Relaxed structures: amorphous Si90Mg10 oxide

A learned potential made each cell by melting and quenching, and set its density. DFT then relaxed only the atoms.

A cell of the glass (Mg3O53Si25), relaxed in r2SCAN:
81
Lattice="10.6278 0 0 0 10.6278 0 0 0 10.6278" pbc="T T T"
O 0.381 3.293 0.146
Si 6.073 9.393 0.229
O 4.217 1.573 0.308
O 5.851 7.806 0.319
O 2.837 4.352 1.072
O 8.491 2.945 1.329
Si 10.084 3.222 1.476
Si 6.082 5.638 1.541
O 5.312 10.067 1.486
Si 4.847 0.976 1.706
O 7.489 6.4 1.815
O 6.232 1.712 2.044
O 10.274 4.695 2.087
O 4.623 6.181 2.073
O 6.269 4.183 2.172
Si 3.201 5.42 2.268
O 0.098 2.094 2.421
Si 7.236 2.914 2.383
O 1.84 6.334 2.388
O 3.656 1.168 2.777
Si 0.439 5.742 3.011
Si 8.321 6.984 3.093
O 9.961 6.911 3.151
O 7.926 8.521 3.206
O 9.262 0.107 3.348
Si 10.456 1.122 3.686
O 3.397 4.635 3.66
O 1.256 0.374 3.924
O 7.802 2.913 3.893
Si 2.729 1.08 4.106
Si 8.121 9.858 4.116
O 0.89 4.894 4.33
O 7.785 6.094 4.329
O 6.728 10.54 4.352
O 2.337 2.548 4.68
Si 2.292 4.156 4.74
O 10.018 2.016 4.976
O 3.505 0.155 5.157
Si 8.648 2.827 5.28
O 8.835 9.431 5.554
Mg 5.368 10.107 5.558
O 9.026 4.321 5.804
Si 8.21 5.699 5.84
O 2.653 4.63 6.224
O 4.442 6.607 6.24
O 6.688 8.167 6.304
O 7.799 2.136 6.436
O 9.019 6.948 6.512
Mg 2.482 9.882 6.555
O 6.823 5.555 6.67
Si 8.309 8.413 6.675
Si 5.886 6.86 6.914
Si 3.379 5.727 7.144
O 4.244 9.356 7.153
O 6.062 0.463 7.286
O 2.297 6.815 7.734
Si 7.135 1.642 7.818
O 1.124 9.998 7.796
Si 4.821 10.453 8.149
O 8.454 8.919 8.192
O 3.725 1.004 8.405
O 4.16 5.072 8.363
O 5.825 7.176 8.489
O 8.258 0.858 8.688
O 6.367 2.696 8.679
Si 8.612 10.063 9.349
Mg 5.04 3.76 9.38
Si 2.115 6.925 9.351
Si 0.973 9.802 9.353
O 2.595 2.955 9.578
O 5.271 9.895 9.557
Si 3.029 1.387 9.822
O 1.442 5.505 9.816
O 1.305 8.244 9.778
Si 5.137 6.801 9.876
O 10.108 10.081 9.922
O 3.565 7.06 10.076
O 1.939 0.262 10.186
Si 1.779 4.068 10.471
O 5.724 5.378 10.542
O 7.627 9.751 10.614

A cell of the glass (Mg3O53Si25), relaxed in r2SCAN:
81
Lattice="10.6278 0 0 0 10.6278 0 0 0 10.6278" pbc="T T T"
O 4.763 2.83 0.033
O 8.599 0.289 0.27
O 3.503 5.068 0.494
Si 5.604 8.679 0.545
O 10.543 3.08 0.745
Si 0.413 7.804 0.723
O 6.107 0.764 0.838
O 1.991 8.012 0.798
Si 4.637 6.076 1.016
O 10.28 9.169 1.135
O 4.204 9.333 1.073
Si 7.336 4.527 1.226
Si 5.567 2.211 1.273
O 5.958 5.312 1.492
Si 9.457 10.483 1.537
O 6.975 3 1.586
O 10.509 6.647 1.717
Si 3.171 8.339 1.835
O 6.533 8.572 1.881
Si 0.39 2.512 2.123
O 8.408 5.127 2.242
O 3.967 6.964 2.198
O 10.374 0.972 2.277
O 1.974 2.53 2.465
O 4.625 2.17 2.575
Si 9.351 6.291 2.788
O 8.446 10.22 2.853
Si 7.53 8.856 3.074
O 8.543 7.622 3.164
O 2.517 8.914 3.171
Si 3.303 2.585 3.42
O 10.25 3.143 3.481
O 3.539 4.163 3.875
O 9.968 5.731 4.154
Mg 9.242 1.174 4.258
O 6.82 9.048 4.519
O 3.13 1.502 4.595
Si 10.484 4.289 4.64
Si 2.407 8.405 4.705
O 2.842 6.811 4.754
Si 2.843 5.179 4.947
O 1.362 4.546 5.081
O 0.852 8.454 5.146
O 0.12 0.895 5.296
O 3.222 9.514 5.548
Si 7.435 8.257 5.798
O 8.992 8.64 5.817
Si 3.416 0.515 5.889
O 9.662 3.785 5.913
O 6.94 6.686 5.85
O 8.157 1.635 6.071
O 4.858 0.756 6.444
O 3.538 4.94 6.372
Si 10.494 8.559 6.412
Si 0.607 0.723 6.781
Si 9.099 2.645 6.911
O 2.202 0.879 6.955
Mg 6.552 0.973 7.111
O 10.621 7.183 7.255
O 6.776 8.555 7.283
O 0.166 9.858 7.338
Si 6.409 6.926 7.419
O 10.407 1.925 7.708
O 4.832 6.748 7.699
Si 3.652 5.606 7.823
O 8.306 3.507 8.048
O 7.49 6.092 8.317
O 2.132 6.081 8.351
Si 0.538 6.429 8.56
O 4.313 4.51 8.777
O 10.138 5.107 8.804
O 7.099 1.072 8.889
Si 8.44 4.897 8.862
Mg 0.404 3.088 9.531
O 2.248 3.152 9.664
O 0.179 7.369 9.819
Si 3.609 3.798 10.066
O 6.498 9.392 10.053
Si 7.085 0.291 10.235
O 7.968 4.671 10.374
O 5.204 7.204 10.592

A cell of the glass (Mg3O53Si25), relaxed in r2SCAN:
81
Lattice="10.6278 0 0 0 10.6278 0 0 0 10.6278" pbc="T T T"
Si 6.732 3.651 0.139
Mg 4.781 10.204 0.333
Si 8.588 1.215 0.427
O 7.212 2.104 0.418
Si 3.187 2.264 0.547
O 1.575 2.135 0.581
Si 0.319 3.114 0.77
O 3.523 3.78 1.068
O 3.951 1.05 1.157
O 9.712 2.133 1.209
O 5.956 4.54 1.238
Si 4.443 5.134 1.192
O 6.17 9.543 1.399
O 8.599 10.575 1.421
O 0.569 4.22 1.892
Si 7.391 9.925 2.301
O 4.334 5.989 2.552
O 7.242 0.675 3.298
Mg 9.178 1.716 3.303
O 8.425 3.503 3.311
O 1.915 5.977 3.263
O 8.016 8.829 3.298
Si 0.873 4.749 3.386
O 7.95 6.319 3.762
Si 3.386 6.457 3.777
Si 8.603 4.852 4.109
O 10.191 5.264 4.131
O 3.594 8.047 4.08
O 10.587 0.778 4.227
O 5.162 10.13 4.24
O 1.366 3.47 4.272
Si 8.386 7.731 4.423
O 2.556 10.469 4.419
Si 6.323 0.54 4.629
Si 3.78 9.494 4.802
O 9.945 7.848 4.883
Si 1.152 0.305 5.147
O 5.778 1.968 5.165
O 3.693 5.651 5.166
O 8.09 4.663 5.647
Si 1.05 3.14 5.843
O 1.648 6.994 5.798
O 7.619 8.048 5.834
O 7.289 10.608 5.803
O 1.64 1.621 6.126
Si 0.413 8.015 6.057
O 0.864 9.574 6.054
O 10.083 3.038 6.23
Si 2.613 5.82 6.373
O 3.991 9.487 6.449
O 1.784 4.408 6.624
Si 5.888 2.237 6.765
Si 8.662 3.667 6.752
Si 7.599 9.351 6.792
O 7.426 2.643 7.131
O 4.711 3.286 7.238
O 5.373 0.898 7.535
O 10.587 7.507 7.538
O 8.939 9.704 7.609
O 3.353 6.425 7.714
Si 4.936 9.956 7.71
O 6.326 9.135 7.801
O 9.017 4.537 8.04
O 0.649 0.337 8.481
Mg 2.471 0.568 8.577
Si 4.241 3.393 8.786
Si 9.934 10.225 8.82
O 3.036 4.425 9.071
Si 0.134 7.426 9.145
O 4.043 9.947 9.063
Si 3.002 6.04 9.272
O 3.489 2.088 9.468
O 8.968 0.677 9.609
O 5.647 3.59 9.553
Si 9.347 4.817 9.565
O 1.629 6.859 9.582
O 10.341 8.884 9.708
O 9.732 6.357 9.766
O 10.564 3.842 10.016
O 8.047 4.496 10.439
O 4.028 6.16 10.561

A cell of the glass (Mg2O52Si25), relaxed in r2SCAN:
79
Lattice="10.5605 0 0 0 10.5605 0 0 0 10.5605" pbc="T T T"
O 4.369 10.135 0.171
O 6.922 9.658 0.613
O 0.23 3.328 0.774
O 8.37 4.325 0.793
O 3.563 4.482 0.765
O 2.16 9.156 1.098
Si 5.459 9.703 1.3
O 2.455 6.588 1.946
O 5.06 8.36 2.017
Si 2.984 5.056 2.138
Si 8.498 4.823 2.325
Si 1.913 8.069 2.252
O 5.558 0.373 2.412
Si 0.414 3.295 2.383
O 9.251 6.224 2.544
O 0.346 8.156 2.558
O 1.74 4.181 2.712
O 6.983 4.965 2.875
O 0.61 1.798 2.972
O 9.557 3.798 3.046
O 4.26 5.015 3.137
Si 9.724 7.474 3.411
O 8.431 8.439 3.525
O 2.65 8.426 3.713
Si 5.706 5.252 3.813
Mg 4.69 8.002 3.768
Si 5.591 0.34 4.005
O 9.575 0.047 4.271
Si 0.292 1.028 4.351
O 4.352 9.954 4.546
O 1.657 0.18 4.64
O 5.376 1.787 4.64
O 6.912 10.223 4.638
O 5.551 6.61 4.668
Si 8.385 9.582 4.666
Si 2.768 9.625 4.841
O 10.289 7.251 4.94
O 5.925 4.249 5.077
O 7.86 2.44 5.24
O 10.508 2.069 5.536
Si 6.304 2.755 5.526
O 8.669 8.893 6.112
Si 9.129 2.511 6.264
O 2.796 8.993 6.316
Mg 5.112 5.548 6.442
Si 9.856 7.814 6.435
O 3.485 4.539 6.541
O 9.266 4.035 6.728
O 5.974 2.761 7.078
O 0.453 8.626 7.236
O 1.023 5.192 7.365
O 9.406 6.571 7.353
O 8.773 1.484 7.458
O 1.695 0.451 7.555
Si 1.831 9.386 7.587
Si 2.446 4.493 7.723
Si 10.012 5.102 7.688
O 6.314 6.112 7.749
O 4.084 1.386 8.269
O 2.013 2.996 8.319
Si 5.4 2.291 8.512
Si 2.481 1.482 8.557
Si 8.186 1.129 8.926
O 5.947 8.569 8.906
O 3.107 5.339 8.962
O 2.491 9.008 9.025
O 6.603 1.419 9.133
Si 6.32 6.934 9.085
O 8.358 10.082 9.12
O 9.776 4.582 9.199
O 5.065 3.576 9.415
O 7.764 7.41 9.827
Si 7.307 8.997 9.751
O 2.218 0.833 10.044
O 8.975 2.104 9.952
Si 4.307 4.915 9.955
O 5.346 6.141 10.165
Si 9.471 3.573 10.414
Si 2.822 9.903 10.374

A cell of the glass (Mg3O53Si25), relaxed in r2SCAN:
81
Lattice="10.6278 0 0 0 10.6278 0 0 0 10.6278" pbc="T T T"
O 2.34 8.687 0.214
Si 3.912 9.119 0.216
O 9.269 0.047 0.268
O 3.275 1.903 0.419
Mg 9.067 6.949 0.721
O 7.008 4.45 0.898
O 1.042 0.833 1.118
O 3.477 6.268 1.133
O 7.011 0.655 1.236
O 1.185 3.521 1.395
Si 2.093 2.076 1.455
O 4.413 9.186 1.773
O 9.249 3.852 2.055
Si 7.874 4.736 2.255
O 8.331 6.245 2.35
Si 0.087 3.744 2.659
Si 3.924 6.118 2.673
Si 7.387 0.238 2.757
O 4.196 4.536 2.837
O 2.808 2.214 2.926
O 5.204 7.066 3.001
O 6.772 9.374 2.975
O 8.993 0.252 3.052
Si 5.288 8.702 3.063
O 0.122 2.339 3.438
O 7.062 4.004 3.508
O 0.475 5.019 3.61
O 2.675 6.507 3.639
O 6.737 1.337 3.752
Si 3.547 3.385 3.785
Si 10.026 1.031 4.034
Si 6.405 2.8 4.353
O 0.611 0.072 4.488
Si 1.733 5.534 4.547
O 4.747 9.15 4.52
O 4.809 2.796 4.583
O 2.522 4.128 4.808
O 9.159 1.552 5.284
O 3.028 10.545 5.823
O 6.939 2.871 5.935
O 1.387 6.389 5.907
Si 1.402 10.527 5.89
Si 4.167 9.382 6.008
O 0.969 9.041 6.39
Si 8.191 1.92 6.478
O 3.393 8.045 6.528
O 0.916 1.163 6.805
Si 1.822 7.718 6.794
O 7.479 0.6 7.053
O 5.331 9.746 7.101
O 4.131 4.54 7.198
O 8.978 2.794 7.567
Mg 5.648 3.415 7.777
Si 6.271 0.089 8.018
Si 1.386 1.83 8.202
O 1.711 3.46 8.236
Si 3.218 4.164 8.418
O 1.556 7.543 8.393
O 5.387 1.386 8.47
O 2.73 1.042 8.572
O 7.224 4.221 8.869
Si 8.639 3.339 9.07
O 4.137 3.117 9.251
O 0.27 1.558 9.351
O 7.059 10.241 9.377
O 2.805 5.441 9.46
Si 3.971 1.429 9.573
O 0.439 9.611 9.619
O 9.751 4.237 9.712
O 8.041 2.058 9.871
O 5.304 5.443 9.88
Si 1.146 8.178 9.857
Mg 0.785 5.059 10.036
O 4.474 7.841 9.967
Si 6.895 5.297 10.13
O 7.735 6.617 10.072
O 4.321 10.488 10.119
Si 4.033 6.304 10.251
Si 0.156 0.355 10.443
Si 7.811 0.59 10.46
O 0.285 6.993 10.571

A cell of the glass (Mg3O53Si25), relaxed in r2SCAN:
81
Lattice="10.6278 0 0 0 10.6278 0 0 0 10.6278" pbc="T T T"
Mg 5.167 4.564 0.114
O 6.338 8.921 0.051
O 2.999 10.303 0.071
O 3.636 3.722 0.725
O 8.691 5.421 0.703
Si 9.189 1.263 0.811
Si 7.799 4.093 0.767
O 7.878 0.149 0.872
O 8.569 2.716 1.099
Si 6.502 9.861 1.386
O 10.606 1.202 1.617
Si 3.4 10.097 1.607
O 5.025 10.451 1.731
O 6.519 4.116 1.819
O 2.54 5.774 2.029
O 3.132 8.531 1.972
Si 3.046 4.198 2.103
O 2.452 0.492 2.475
O 1.853 3.099 2.566
Si 1.235 1.592 2.651
O 7.023 9.097 2.708
Si 2.644 7.199 2.795
O 4.263 4.359 3.213
O 1.121 7.44 3.29
Si 5.806 3.825 3.364
O 9.019 10.591 3.649
O 9.191 7.988 3.815
Si 8.14 9.225 3.852
O 5.681 2.371 3.958
O 3.699 7.125 4.031
O 0.547 1.406 4.147
O 6.706 4.755 4.413
Si 0.091 7.969 4.383
Si 10.249 0.208 4.712
O 0.521 9.493 4.756
Mg 4.447 1.982 5.427
O 7.501 9.344 5.355
Si 3.74 6.695 5.58
O 0.115 7.096 5.734
Si 6.523 5.293 5.928
O 2.397 5.842 5.914
O 5.01 5.82 6.011
O 9.483 0.25 6.187
O 7.58 6.467 6.325
O 5.341 0.632 6.383
O 2.998 2.646 6.53
O 3.771 8.035 6.504
Si 8.3 9.856 6.668
Si 1.123 6.373 6.764
O 6.684 4.22 7.151
O 0.278 5.231 7.519
O 8.838 8.529 7.493
Si 7.945 7.147 7.743
Si 5.893 0.636 7.832
O 0.665 2.006 7.839
Si 2.242 2.619 7.911
O 1.727 7.357 7.923
Si 3.072 8.27 7.949
O 7.405 10.499 7.897
O 8.646 2.685 7.989
O 2.618 9.806 8.153
Si 7.194 3.286 8.358
O 6.146 2.092 8.498
O 6.629 7.763 8.48
Si 10.008 2.266 8.77
O 2.118 4.061 8.753
O 8.663 6.137 8.767
O 2.982 1.659 8.999
Si 0.678 4.761 9.043
O 4.988 10.553 8.977
Si 3.388 0.137 9.211
O 4.105 7.927 9.163
O 10.347 3.58 9.65
Mg 8.178 9.427 9.684
O 9.57 1.056 9.835
Si 5.6 7.678 9.762
O 7.047 3.937 9.898
O 0.325 5.982 10.056
Si 9.384 6.475 10.241
O 9.161 8.013 10.516
O 5.633 6.355 10.581
